Relaxed structures from a DFT study of the reaction PH3(g) → PH2* + H* (dissociative adsorption; PH2 goes to the Ga atom and H to the As atom) at a threefold atom at the trench's edge and the dimer atom that it bears (bare Ga and bare As) on clean GaAs(001)-β2(2×4)

They can include metastable forms and reference structures, such as a clean host or a free molecule. Learned potentials proposed many of the starting structures, and made any amorphous part.

A slab (As56Ga44H27P), relaxed in r2SCAN+rVV10 with the first 56 atoms held:
128
Lattice="15.9741 0 0 0 15.9741 0 0 0 22.5" pbc="T T F"
H 0.833 0 6
H 3.16 0 6
H 7.154 0 6
H 8.82 0 6
H 11.147 0 6
H 15.141 0 6
H 3.16 3.994 6
H 4.827 3.994 6
H 7.154 3.994 6
H 11.147 3.994 6
H 12.814 3.994 6
H 15.141 3.994 6
H 0.833 7.987 6
H 3.16 7.987 6
H 7.154 7.987 6
H 8.82 7.987 6
H 11.147 7.987 6
H 15.141 7.987 6
H 3.16 11.981 6
H 4.827 11.981 6
H 7.154 11.981 6
H 11.147 11.981 6
H 12.814 11.981 6
H 15.141 11.981 6
As 1.997 0 6.994
As 5.99 0 6.994
As 9.984 0 6.994
As 13.977 0 6.994
As 1.997 3.994 6.994
As 5.99 3.994 6.994
As 9.984 3.994 6.994
As 13.977 3.994 6.994
As 1.997 7.987 6.994
As 5.99 7.987 6.994
As 9.984 7.987 6.994
As 13.977 7.987 6.994
As 1.997 11.981 6.994
As 5.99 11.981 6.994
As 9.984 11.981 6.994
As 13.977 11.981 6.994
Ga 1.997 1.997 8.406
Ga 5.99 1.997 8.406
Ga 9.984 1.997 8.406
Ga 13.977 1.997 8.406
Ga 1.997 5.99 8.406
Ga 5.99 5.99 8.406
Ga 9.984 5.99 8.406
Ga 13.977 5.99 8.406
Ga 1.997 9.984 8.406
Ga 5.99 9.984 8.406
Ga 9.984 9.984 8.406
Ga 13.977 9.984 8.406
Ga 1.997 13.977 8.406
Ga 5.99 13.977 8.406
Ga 9.984 13.977 8.406
Ga 13.977 13.977 8.406
As 4.015 2.011 9.808
As 11.973 1.959 9.759
As 0.047 2.077 9.76
As 8.004 2.081 9.803
As 8.003 5.908 9.803
As 4.015 5.981 9.812
As 4.015 9.993 9.809
As 11.973 9.955 9.758
As 0.047 10.059 9.761
As 8.003 10.059 9.802
As 8.005 13.895 9.804
As 4.015 13.965 9.811
As 12.046 5.989 9.908
As 15.955 5.951 9.897
As 15.955 13.938 9.9
As 12.05 13.976 9.906
Ga 8.055 0.002 11.065
Ga 8.051 7.981 11.073
Ga 4.08 0.001 11.152
Ga 12.33 0.072 11.231
Ga 15.788 0.106 11.163
Ga 4.083 7.988 11.162
Ga 12.302 8.067 11.231
Ga 15.793 8.087 11.166
Ga 12.173 3.879 11.275
Ga 4.11 3.995 11.292
Ga 8.044 3.996 11.35
Ga 12.199 11.874 11.275
Ga 4.104 11.978 11.29
Ga 8.048 11.976 11.343
Ga 15.93 3.923 11.35
Ga 15.921 11.904 11.353
As 10.147 -0.001 12.417
As 10.126 7.994 12.406
As 1.953 0.013 12.45
As 6.09 0 12.461
As 1.953 8.001 12.457
As 6.09 7.981 12.472
As 14.077 0.736 12.819
As 14.035 3.275 12.801
As 2.097 3.994 12.766
As 10.066 3.982 12.754
As 14.069 8.713 12.808
As 14.035 11.253 12.819
As 2.093 11.976 12.762
As 6.067 11.976 12.844
As 10.08 11.972 12.771
As 6.067 3.998 12.851
Ga 9.473 1.846 13.802
Ga 2.687 1.852 13.819
Ga 2.682 6.144 13.808
Ga 2.692 9.841 13.824
Ga 9.46 9.835 13.809
Ga 2.672 14.129 13.802
Ga 9.468 14.12 13.796
Ga 9.72 6.151 13.937
Ga 6.083 1.796 14.096
Ga 6.106 6.194 14.12
Ga 6.089 9.775 14.107
Ga 6.079 14.178 14.094
H 13.064 5.8 14.407
P 11.903 6.106 15.144
As 4.142 1.247 15.608
As 8.032 1.252 15.609
As 4.136 6.729 15.599
As 8.044 6.71 15.606
As 4.142 9.239 15.616
As 8.037 9.225 15.624
As 4.132 14.713 15.596
As 8.029 14.715 15.606
H 12.335 7.246 15.851
H 11.997 5.132 16.158
